Relaxed surfaces of TiPtZn2 (Cmcm)

Miller indices refer to the conventional cell with roughly a = 5.4 Å, b = 10.9 Å, c = 4.1 Å. A slab's termination, or an adsorbate's site, needn't be the most stable one. Unless it was free, the lattice is the bulk crystal's, which may come from another functional.

A (010) slab (6 Pt, 6 Ti and 12 Zn atoms), relaxed in r2SCAN:
24
Lattice="4.2617 0 0 0 5.5101 0 0 0 28.4494" pbc="T T F"
Zn 3.196 1.313 7.427
Zn 3.196 4.197 7.427
Pt 1.065 2.755 8.201
Ti 1.065 0 8.673
Ti 3.196 2.755 9.661
Pt 3.196 0 10.157
Zn 1.065 1.448 11.033
Zn 1.065 4.062 11.033
Zn 3.196 1.449 12.424
Zn 3.196 4.061 12.424
Pt 1.065 0 13.287
Ti 1.065 2.755 13.705
Ti 3.196 0 14.744
Pt 3.196 2.755 15.162
Zn 1.065 1.306 16.025
Zn 1.065 4.204 16.025
Zn 3.196 1.307 17.416
Zn 3.196 4.203 17.416
Pt 1.065 2.755 18.292
Ti 1.065 0 18.788
Ti 3.196 2.755 19.777
Pt 3.196 0 20.249
Zn 1.065 1.442 21.023
Zn 1.065 4.068 21.023

A (021) slab (8 Pt, 8 Ti and 16 Zn atoms), relaxed in r2SCAN:
32
Lattice="5.5101 0 0 2.7551 6.6023 0 0 0 26.9824" pbc="T T F"
Zn 1.412 0.069 7.44
Zn 4.098 0.069 7.44
Ti 5.51 4.269 8.261
Pt 2.755 4.693 8.52
Pt 5.51 1.799 8.815
Ti 2.755 2.171 8.798
Zn 4.226 6.343 9.98
Zn 6.795 6.343 9.98
Zn 4.163 3.795 10.591
Zn 6.858 3.795 10.591
Ti 5.51 1.479 11.441
Pt 2.755 1.633 11.491
Pt 2.755 5.549 12.115
Ti 5.51 5.738 12.349
Zn 4.126 3.404 13.126
Zn 6.894 3.404 13.126
Zn 1.384 0.999 13.856
Zn 4.126 0.999 13.856
Ti 2.755 5.267 14.633
Pt 5.51 5.456 14.868
Pt 2.755 2.769 15.492
Ti 5.51 2.924 15.541
Zn 1.348 0.608 16.391
Zn 4.163 0.608 16.391
Zn 4.04 4.663 17.003
Zn 6.981 4.663 17.003
Ti 2.755 2.232 18.184
Pt 5.51 2.604 18.167
Pt 5.51 6.312 18.463
Ti 5.51 0.134 18.722
Zn 4.098 4.334 19.543
Zn 6.922 4.334 19.543
